Relaxed surfaces of PtZn2Ta4 (Cmmm)

Miller indices refer to the conventional cell with roughly a = 5.1 Å, b = 8.8 Å, c = 5.2 Å. A slab's termination, or an adsorbate's site, needn't be the most stable one. Unless it was free, the lattice is the bulk crystal's, which may come from another functional.

A (110) slab (4 Pt, 16 Ta and 8 Zn atoms), relaxed in r2SCAN with the first 14 atoms held:
28
Lattice="5.0582 0 0 0 5.1064 0 0 0 30.9761" pbc="T T F"
Ta 2.543 2.553 11.832
Pt 1.266 0 12.57
Zn 3.795 0 12.57
Ta 5.047 2.553 13.308
Zn 0.003 0 14.761
Ta 2.532 1.327 14.761
Ta 2.532 3.78 14.761
Ta 0.017 2.553 16.215
Zn 1.269 0 16.953
Pt 3.798 0 16.953
Ta 2.521 2.553 17.691
Zn 2.535 0 19.144
Ta 0.006 1.327 19.144
Ta 0.006 3.78 19.144
Ta 4.916 2.553 7.806
Zn 1.394 0 8.036
Pt 3.91 0 8.191
Ta 2.452 2.553 8.942
Zn 2.538 0 10.365
Ta 0.023 1.326 10.377
Ta 0.023 3.781 10.377
Ta 2.545 2.553 20.609
Pt 1.253 0 21.345
Zn 3.827 0 21.302
Ta 5.051 2.553 22.166
Ta 2.549 1.305 23.352
Ta 2.549 3.801 23.352
Zn 5.034 0 23.673

A (010) slab (4 Pt, 16 Ta and 8 Zn atoms), relaxed in r2SCAN with the first 14 atoms held:
28
Lattice="5.0613 0 0 0 5.1064 0 0 0 30.9432" pbc="T T F"
Ta 2.531 2.553 11.83
Zn 1.265 0 12.544
Zn 3.796 0 12.544
Ta 0 2.553 13.259
Pt 0 0 14.734
Ta 2.531 1.327 14.734
Ta 2.531 3.78 14.734
Ta 0 2.553 16.209
Zn 1.265 0 16.924
Zn 3.796 0 16.924
Ta 2.531 2.553 17.638
Pt 2.531 0 19.114
Ta 0 1.327 19.114
Ta 0 3.78 19.114
Ta 0 2.553 7.784
Zn 1.27 0 8.038
Zn 3.792 0 8.038
Ta 2.531 2.553 8.987
Pt 2.531 0 10.335
Ta 0 1.318 10.301
Ta 0 3.788 10.301
Ta 2.531 2.553 20.639
Zn 1.25 0 21.29
Zn 3.811 0 21.29
Ta 0 2.553 22.19
Ta 2.531 1.292 23.355
Ta 2.531 3.814 23.355
Pt 0 0 23.541

A (001) slab (3 Pt, 12 Ta and 6 Zn atoms), relaxed in r2SCAN with the first 7 atoms held:
21
Lattice="5.0613 0 0 -2.5306 4.3796 0 0 0 28.8924" pbc="T T F"
Pt 2.531 0 12.556
Zn -1.265 2.19 12.556
Zn 1.265 2.19 12.556
Ta 0 0 13.883
Ta 2.531 1.475 15.11
Ta 0 2.904 15.11
Ta 0 0 16.336
Zn -1.265 2.19 7.498
Zn 1.265 2.19 7.498
Pt 2.531 0 7.714
Ta 0 0 8.691
Ta 2.531 1.496 10.062
Ta 0 2.884 10.062
Ta 0 0 11.206
Zn -1.265 2.19 17.633
Zn 1.265 2.19 17.633
Pt 2.531 0 17.66
Ta 0 0 19.012
Ta 2.531 1.489 20.156
Ta 0 2.891 20.156
Ta 0 0 21.401

A (011) slab (10 Pt, 40 Ta and 20 Zn atoms), relaxed in r2SCAN:
70
Lattice="5.0613 0 0 0 20.2779 0 0 0 25.9287" pbc="T T F"
Pt 2.531 0.357 7.714
Ta 0 3.695 8.499
Ta 0 13.81 8.502
Ta 2.531 15.538 8.546
Zn 1.293 18.386 8.532
Zn 3.769 18.386 8.532
Ta 0 0.648 8.6
Ta 2.531 5.413 8.555
Zn 1.286 8.281 8.616
Zn 3.775 8.281 8.616
Ta 0 10.812 8.665
Ta 2.531 2.634 9.09
Ta 2.531 12.755 9.123
Pt 0 16.402 9.438
Pt 0 6.255 9.474
Ta 2.531 10.206 10.303
Ta 2.531 0.047 10.426
Ta 2.531 6.928 10.714
Ta 2.531 17.087 10.696
Ta 0 1.927 10.757
Ta 0 12.089 10.764
Zn 1.259 4.481 10.886
Zn 3.802 4.481 10.886
Zn 1.256 14.643 10.874
Zn 3.805 14.643 10.874
Ta 0 8.924 11.076
Ta 0 19.049 11.071
Pt 2.531 2.567 11.964
Pt 2.531 12.736 11.95
Ta 0 6.37 12.561
Ta 0 16.515 12.567
Ta 2.531 8.279 12.812
Ta 2.531 18.403 12.811
Zn 1.258 0.674 12.978
Zn 3.803 0.674 12.978
Zn 1.273 10.825 12.951
Zn 3.789 10.825 12.951
Ta 0 3.22 13.117
Ta 0 13.374 13.117
Ta 2.531 5.129 13.367
Ta 2.531 15.262 13.362
Pt 0 8.932 13.965
Pt 0 19.041 13.978
Ta 2.531 2.574 14.853
Ta 2.531 12.728 14.858
Zn 1.272 7.018 15.042
Zn 3.789 7.018 15.042
Zn 1.274 17.133 15.055
Zn 3.787 17.133 15.055
Ta 0 4.57 15.215
Ta 2.531 9.572 15.172
Ta 0 14.69 15.233
Ta 2.531 19.688 15.165
Ta 0 11.452 15.503
Ta 0 1.293 15.626
Pt 2.531 5.243 16.454
Pt 2.531 15.375 16.491
Ta 0 8.865 16.838
Ta 0 19.021 16.805
Ta 2.531 0.686 17.264
Zn 1.244 3.218 17.312
Zn 3.817 3.218 17.312
Ta 2.531 10.851 17.328
Ta 0 6.086 17.374
Ta 2.531 7.804 17.43
Zn 1.238 13.391 17.396
Zn 3.823 13.391 17.396
Ta 0 16.239 17.383
Ta 2.531 17.967 17.426
Pt 0 11.142 18.215

A (021) slab (8 Pt, 32 Ta and 16 Zn atoms), relaxed in r2SCAN:
56
Lattice="5.0613 0 0 0 13.4545 0 0 0 28.1975" pbc="T T F"
Zn 1.263 1.786 7.633
Zn 3.798 1.786 7.633
Ta 2.531 5.273 8.351
Ta 0 12.17 8.361
Ta 0 3.939 8.848
Ta 2.531 10.589 8.818
Pt 2.531 13.386 8.909
Pt 0 6.784 9.058
Ta 2.531 7.702 9.749
Ta 0 9.645 9.697
Ta 2.531 2.981 9.822
Ta 0 0.918 9.909
Zn 1.276 5.401 10.835
Zn 3.786 5.401 10.835
Zn 1.274 12.067 10.808
Zn 3.787 12.067 10.808
Ta 2.531 9.54 11.52
Ta 0 2.845 11.569
Ta 2.531 0.98 11.854
Ta 0 7.741 11.874
Pt 2.531 3.882 12.479
Pt 0 10.605 12.457
Ta 0 0.044 12.958
Ta 2.531 6.785 12.991
Ta 0 4.882 13.295
Ta 2.531 11.607 13.284
Zn 1.265 2.437 14.1
Zn 3.796 2.437 14.1
Zn 1.265 9.191 14.097
Zn 3.796 9.191 14.097
Ta 2.531 0.021 14.913
Ta 0 6.746 14.902
Ta 2.531 4.843 15.206
Ta 0 11.584 15.24
Pt 0 1.023 15.741
Pt 2.531 7.746 15.718
Ta 0 3.887 16.323
Ta 2.531 10.648 16.343
Ta 0 8.783 16.629
Ta 2.531 2.088 16.677
Zn 1.276 6.228 17.362
Zn 3.786 6.228 17.362
Zn 1.274 13.015 17.389
Zn 3.787 13.015 17.389
Ta 0 10.711 18.288
Ta 2.531 3.926 18.449
Ta 2.531 8.647 18.376
Ta 0 1.984 18.5
Pt 0 4.844 19.14
Ta 0 7.69 19.349
Pt 2.531 11.696 19.289
Ta 2.531 1.039 19.379
Ta 2.531 6.355 19.847
Ta 0 12.913 19.837
Zn 1.263 9.842 20.564
Zn 3.798 9.842 20.564

A (201) slab (10 Pt, 40 Ta and 20 Zn atoms), relaxed in r2SCAN:
70
Lattice="7.1875 0 0 3.4871 13.8906 0 0 0 26.2373" pbc="T T F"
Pt 4.791 12.892 7.65
Zn 1.67 1.434 8.439
Ta 4.319 2.202 8.354
Ta 2.465 9.15 8.42
Zn 9.738 11.91 8.443
Zn 4.516 4.966 8.53
Zn 7.031 8.223 8.522
Ta 5.188 10.537 8.701
Ta 7.145 13.115 8.696
Ta 7.072 3.682 8.795
Ta 1.788 6.111 8.806
Ta 6.185 0.805 9.143
Ta 4.299 7.709 9.193
Pt 2.5 3.611 9.548
Pt 7.768 10.586 9.483
Ta 6.254 6.235 10.239
Ta 4.381 13.205 10.267
Ta 3.6 0.891 10.871
Zn 0.939 2.064 10.875
Ta 5.409 3.25 10.868
Zn 3.583 5.509 10.899
Ta 8.92 7.829 10.885
Zn 6.263 9.012 10.87
Ta 3.551 10.191 10.883
Zn 8.917 12.458 10.851
Ta 6.123 11.864 11.432
Ta 7.974 4.92 11.464
Pt 6.294 0.688 11.963
Pt 4.455 7.623 11.994
Ta 2.729 3.423 12.532
Ta 8.067 10.371 12.522
Ta 1.821 0.454 13.115
Zn 7.185 2.763 13.119
Ta 5.362 5.073 13.122
Zn 2.663 6.24 13.134
Ta 7.143 7.392 13.125
Zn 5.335 9.709 13.119
Ta 3.527 12.026 13.112
Zn 8.007 13.177 13.103
Ta 4.455 2.104 13.705
Ta 2.603 9.046 13.715
Pt 6.215 11.794 14.243
Pt 8.077 4.839 14.274
Ta 6.397 0.607 14.773
Ta 4.547 7.554 14.805
Zn 3.601 0.017 15.338
Ta 1.775 2.277 15.369
Zn 6.245 3.463 15.362
Ta 3.583 4.636 15.367
Zn 1.754 6.96 15.387
Ta 7.119 9.226 15.354
Zn 4.407 10.405 15.367
Ta 8.938 11.589 15.353
Ta 6.289 6.213 15.97
Ta 4.417 13.182 15.998
Pt 4.683 1.916 16.689
Pt 2.902 8.831 16.754
Ta 6.371 11.709 17.044
Ta 8.186 4.722 17.094
Ta 7.298 1.844 17.443
Ta 8.882 13.306 17.432
Ta 3.526 6.302 17.542
Ta 5.482 8.88 17.536
Zn 2.667 0.561 17.707
Zn 3.639 11.194 17.716
Zn 5.513 4.093 17.799
Zn 8.12 7.507 17.794
Ta 8.206 10.267 17.818
Ta 2.864 3.325 17.883
Pt 5.879 6.526 18.588

A (221) slab (6 Pt, 24 Ta and 12 Zn atoms), relaxed in r2SCAN:
42
Lattice="5.0582 0 0 -2.5322 11.1133 0 0 0 26.0143" pbc="T T F"
Ta 2.505 9.498 7.743
Zn 0.028 11.066 7.766
Ta 2.5 2.884 7.879
Zn 1.348 5.651 7.883
Pt -1.174 5.796 8.08
Ta -0.034 1.095 8.498
Ta -0.007 8.207 8.479
Ta 0.037 3.459 9.328
Ta 2.501 7.627 9.725
Zn 2.56 4.676 9.958
Pt -1.262 10.289 9.986
Zn 1.233 10.269 10.053
Ta 2.539 1.749 10.262
Ta 0.071 5.898 10.514
Ta -0.024 8.152 11.54
Ta 0 1.209 11.665
Pt 1.278 3.813 11.947
Zn 3.818 3.822 11.944
Zn 2.519 9.391 12.03
Ta 2.56 6.468 12.318
Ta -0.028 10.589 12.568
Ta 2.56 1.761 13.446
Ta -0.027 5.882 13.696
Zn 0.014 2.959 13.985
Zn -1.286 8.527 14.071
Pt 1.254 8.536 14.068
Ta 0.006 0.027 14.349
Ta 2.556 4.197 14.474
Ta 2.462 6.452 15.5
Ta -0.007 10.6 15.753
Zn 1.3 2.08 15.961
Pt 3.794 2.061 16.028
Zn -0.028 7.674 16.056
Ta 0.031 4.723 16.29
Ta 2.496 8.891 16.686
Ta 0.04 0.141 17.516
Ta 2.539 4.142 17.535
Pt -1.352 6.554 17.934
Zn 1.184 6.699 18.131
Ta 0.032 9.466 18.135
Zn 2.504 1.284 18.248
Ta 0.027 2.852 18.271

A (131) slab (10 Pt, 40 Ta and 20 Zn atoms), relaxed in r2SCAN:
70
Lattice="7.1875 0 0 -3.4958 13.8974 0 0 0 26.2317" pbc="T T F"
Zn 1.197 0.926 7.54
Ta -0.867 4.659 8.234
Ta 0.947 11.667 8.257
Zn 3.683 5.682 8.467
Zn -1.657 12.577 8.463
Pt 6.355 2.042 8.564
Pt 1.143 9.048 8.599
Ta 3.669 0.919 8.755
Ta 1.807 3.3 8.795
Ta -1.711 7.794 8.811
Ta 3.599 10.231 8.821
Ta 0.818 6.209 9.147
Ta 2.716 13.135 9.143
Zn -0.888 10.337 9.629
Zn 4.495 3.432 9.693
Ta 0.914 0.687 10.313
Ta 2.783 7.625 10.26
Pt 2.796 4.899 10.811
Ta 5.45 6.049 10.843
Pt -2.526 11.858 10.821
Ta 0.104 12.971 10.81
Zn 5.443 1.411 10.875
Ta 0.024 3.713 10.868
Zn 0.114 8.368 10.874
Ta 1.878 10.661 10.888
Ta 2.705 2.049 11.38
Ta 4.546 8.987 11.382
Zn 0.97 6.251 11.977
Zn 2.798 13.188 11.987
Ta 4.558 3.518 12.579
Ta -0.772 10.471 12.553
Pt 4.509 0.706 13.111
Ta 0.047 1.838 13.079
Zn 1.848 4.183 13.116
Pt -0.813 7.661 13.121
Ta 1.893 8.79 13.096
Zn 3.694 11.132 13.116
Ta -1.693 13.474 13.136
Ta 3.649 6.529 13.153
Ta -0.862 4.848 13.653
Ta 0.973 11.793 13.679
Zn 4.589 9.076 14.245
Zn 2.726 2.116 14.255
Ta 2.842 13.276 14.85
Ta 0.991 6.318 14.852
Ta -1.678 11.603 15.344
Ta 5.434 2.318 15.388
Pt 0.9 3.467 15.421
Ta 3.672 4.654 15.364
Zn -1.747 6.955 15.357
Ta 0.096 9.293 15.422
Pt 2.726 10.406 15.41
Zn 0.087 13.895 15.358
Ta 2.782 7.68 15.919
Ta 0.914 0.741 15.971
Zn -0.799 4.935 16.539
Zn 1.089 11.927 16.603
Ta 2.878 2.157 17.085
Ta 4.672 9.129 17.089
Ta 5.407 0.573 17.42
Ta 1.889 5.067 17.437
Ta 3.788 12.032 17.411
Ta 0.027 7.448 17.477
Pt -0.942 13.216 17.633
Pt 4.528 6.325 17.668
Zn 0.013 2.685 17.765
Zn 1.857 9.687 17.768
Ta 4.563 3.708 17.998
Ta -0.747 10.597 17.975
Zn 2.499 7.44 18.692

A (111) slab (8 Pt, 32 Ta and 16 Zn atoms), relaxed in r2SCAN:
56
Lattice="7.1897 0 0 3.5629 9.4681 0 0 0 28.2022" pbc="T T F"
Zn 4.635 3.502 7.519
Ta 7.089 2.67 8.3
Ta 8.936 7.294 8.347
Ta 6.08 5.636 8.443
Ta 4.187 0.848 8.456
Pt 1.726 0.708 9.112
Zn 2.642 3.101 9.054
Pt 3.559 5.436 9.054
Zn 4.492 7.827 9.062
Ta 6.183 0.359 9.868
Ta 7.98 5.099 9.923
Ta 7.186 8.036 10.202
Ta 5.439 3.332 10.288
Zn 0.929 2.361 10.846
Zn 2.723 7.076 10.852
Ta 3.599 1.352 11.304
Ta 5.376 6.114 11.324
Ta 2.719 4.375 11.624
Ta 4.486 9.112 11.623
Zn 6.293 1.661 12.447
Pt 8.954 8.779 12.438
Pt 7.185 4.045 12.459
Zn 8.078 6.403 12.459
Ta 4.464 3.722 13.244
Ta 6.241 8.457 13.245
Ta 1.808 1.996 13.522
Ta 3.595 6.737 13.537
Zn 4.516 0.999 14.097
Zn 6.3 5.74 14.105
Ta 0.032 0.002 14.665
Ta 1.819 4.742 14.68
Ta 6.352 3.016 14.959
Ta 8.139 7.75 14.957
Zn 2.738 0.335 15.743
Pt 3.632 2.694 15.744
Zn 4.524 5.078 15.755
Pt 5.426 7.427 15.764
Ta 0.908 2.363 16.578
Ta 2.704 7.094 16.579
Ta 5.44 0.625 16.878
Ta 7.217 5.387 16.898
Zn 2.698 4.378 17.356
Zn 4.467 9.131 17.351
Ta 5.378 3.406 17.914
Ta 7.193 8.171 18
Ta 2.837 1.64 18.279
Ta 4.633 6.38 18.334
Pt 7.257 1.302 19.148
Zn 8.175 3.637 19.148
Pt 9.09 6.031 19.09
Zn 9.887 8.38 19.14
Ta 6.63 5.891 19.747
Ta 4.737 1.102 19.759
Ta 3.728 4.068 19.902
Ta 5.443 8.913 19.855
Zn 6.182 3.237 20.683

A (112) slab (10 Pt, 40 Ta and 20 Zn atoms), relaxed in r2SCAN:
70
Lattice="10.1163 0 0 -0.0062 10.1436 0 0 0 25.9304" pbc="T T F"
Zn 5.104 4.103 7.656
Ta 2.519 7.433 8.423
Ta 7.6 7.398 8.415
Zn 1.235 1.872 8.524
Zn 6.306 1.94 8.529
Ta 7.788 4.453 8.527
Ta 5.054 9.159 8.545
Ta 2.392 4.424 8.599
Ta 0.003 9.167 8.551
Pt 8.881 2.049 8.727
Pt 3.798 2.067 8.66
Ta 4.991 6.384 9.109
Ta 10.092 6.367 9.067
Zn 7.602 10.072 9.424
Zn 2.563 10.087 9.45
Ta 0.039 3.872 10.348
Ta 5.048 3.912 10.456
Ta 5.059 0.59 10.706
Ta 10.112 0.582 10.724
Ta 7.569 5.646 10.724
Ta 2.556 5.689 10.741
Pt 1.279 8.29 10.837
Pt 6.338 8.287 10.831
Zn 8.837 8.252 10.847
Zn 3.78 8.272 10.866
Ta 2.488 2.546 11.092
Ta 7.536 2.568 11.128
Zn 0.008 6.377 11.925
Zn 5.068 6.402 11.966
Ta 2.546 0.027 12.552
Ta 7.608 0.029 12.557
Ta 5.064 1.909 12.833
Ta 0.001 1.905 12.852
Zn 1.262 4.456 12.942
Pt 3.792 4.464 12.965
Zn 6.322 4.472 12.989
Pt 8.85 4.464 12.965
Ta 2.52 7.019 13.098
Ta 7.583 7.023 13.078
Ta 5.038 8.9 13.378
Ta 10.093 8.899 13.374
Zn 2.516 2.526 13.964
Zn 7.576 2.551 14.006
Ta 0.048 6.36 14.803
Ta 5.096 6.381 14.838
Pt 1.246 0.641 15.099
Pt 6.305 0.638 15.093
Zn 3.804 0.655 15.064
Zn 8.864 0.676 15.083
Ta 5.029 3.239 15.19
Ta 0.015 3.282 15.207
Ta 2.525 8.338 15.224
Ta 7.589 8.345 15.207
Ta 2.536 5.016 15.474
Ta 7.545 5.056 15.583
Zn 5.015 8.984 16.48
Zn 10.092 9 16.506
Ta 2.593 2.544 16.822
Ta 7.608 2.561 16.864
Pt 8.82 6.879 17.203
Ta 5.192 4.504 17.332
Pt 3.787 6.861 17.271
Ta 9.913 4.475 17.403
Zn 1.278 6.987 17.402
Zn 6.349 7.055 17.407
Ta 2.524 9.912 17.385
Ta 7.575 9.905 17.379
Ta 5.066 1.495 17.507
Ta 10.1 1.53 17.515
Zn 2.48 4.825 18.274

A (100) slab (5 Pt, 20 Ta and 10 Zn atoms), relaxed in r2SCAN:
35
Lattice="5.1064 0 0 0 8.7592 0 0 0 27.5532" pbc="T T F"
Zn 0 6.615 7.524
Pt 0 4.347 8.682
Ta 2.553 2.994 8.841
Ta 2.553 5.901 8.814
Ta 1.335 8.724 8.818
Ta 3.772 8.724 8.818
Zn 0 2.171 9.889
Zn 0 6.536 10.04
Ta 2.553 1.506 11.22
Ta 1.326 4.366 11.242
Ta 3.781 4.366 11.242
Pt 0 0.015 11.269
Ta 2.553 7.254 11.251
Zn 0 2.198 12.49
Zn 0 6.561 12.521
Ta 2.553 2.936 13.777
Pt 0 4.365 13.777
Ta 2.553 5.811 13.777
Ta 1.325 8.755 13.777
Ta 3.782 8.755 13.777
Zn 0 6.561 15.032
Zn 0 2.198 15.063
Pt 0 0.015 16.284
Ta 2.553 1.506 16.334
Ta 1.326 4.366 16.311
Ta 3.781 4.366 16.311
Ta 2.553 7.254 16.302
Zn 0 6.536 17.514
Zn 0 2.171 17.664
Ta 2.553 2.994 18.712
Ta 2.553 5.901 18.739
Ta 1.335 8.724 18.735
Ta 3.772 8.724 18.735
Pt 0 4.347 18.871
Zn 0 6.615 20.03

A (130) slab (5 Pt, 20 Ta and 10 Zn atoms), relaxed in r2SCAN with the first 9 atoms held:
35
Lattice="5.1064 0 0 0 8.7646 0 0 0 27.5454" pbc="T T F"
Pt 0 2.188 12.508
Zn 0 6.571 12.508
Ta 2.553 2.926 13.786
Zn 0 4.379 13.773
Ta 2.553 5.832 13.759
Ta 1.327 8.761 13.773
Ta 3.78 8.761 13.773
Zn 0 2.187 15.037
Pt 0 6.569 15.037
Pt 0 1.933 7.53
Zn 0 4.336 8.552
Ta 2.553 2.87 8.791
Ta 1.32 0.019 8.868
Ta 3.787 0.019 8.868
Ta 2.553 5.854 8.973
Pt 0 6.536 9.771
Zn 0 2.221 10.024
Ta 2.553 1.462 11.196
Ta 1.324 4.383 11.223
Ta 3.783 4.383 11.223
Ta 2.553 7.309 11.271
Zn 0 8.724 11.28
Ta 2.553 1.462 16.259
Ta 1.322 4.407 16.333
Ta 3.784 4.407 16.333
Ta 2.553 7.273 16.345
Zn 0 8.752 16.277
Pt 0 2.223 17.561
Zn 0 6.558 17.719
Ta 2.553 2.893 18.649
Ta 2.553 5.779 18.611
Ta 1.321 0.046 18.712
Ta 3.785 0.046 18.712
Zn 0 4.397 19.007
Zn 0 2.047 20.154
